Relaxed structures: Im-3m Cr(110) on Fm-3m Au(110)

1 cell of Cr(110) on 1 of Au(110), with [001] along [1-10]; the film is strained by −1.5% and −1.5% in the plane and +1.6% along its normal. The learned potential PET-MAD placed the film on the substrate, for up to three pairs of terminations. DFT then relaxed up to 6 Å on each side of the interface, with the rest of the substrate held and the rest of the film rigid, and the same atoms of each slab alone.

The interface (Au8Cr12), relaxed in r2SCAN+rVV10:
20
Lattice="2.9074 0 0 0 4.1116 0 0 0 35.84" pbc="T T F"
Au 1.46 2.052 6.528
Au 0.004 4.108 7.787
Au 1.458 2.054 9.371
Au 0.002 0.001 10.785
Au 1.45 2.053 12.262
Au 2.9 4.104 13.709
Au 1.441 2.042 15.198
Au 2.892 4.095 16.601
Cr 2.891 2.039 18.62
Cr 1.437 4.095 18.818
Cr 1.437 2.039 20.819
Cr 2.89 4.094 20.832
Cr 2.89 2.038 22.92
Cr 1.437 4.094 22.926
Cr 1.436 2.038 25.02
Cr 2.89 4.094 25.02
Cr 2.89 2.038 27.14
Cr 1.436 4.094 27.14
Cr 1.436 2.038 29.26
Cr 2.89 4.094 29.26

The strained slab of Im-3m Cr(110) alone (Cr12), relaxed in r2SCAN+rVV10:
12
Lattice="2.9074 0 0 0 4.1116 0 0 0 24" pbc="T T F"
Cr 2.89 2.039 6.73
Cr 1.436 4.095 6.73
Cr 1.436 2.039 8.841
Cr 2.89 4.095 8.841
Cr 2.89 2.039 10.949
Cr 1.436 4.095 10.949
Cr 1.436 2.039 13.06
Cr 2.89 4.095 13.06
Cr 2.89 2.039 15.18
Cr 1.436 4.095 15.18
Cr 1.436 2.039 17.301
Cr 2.89 4.095 17.301
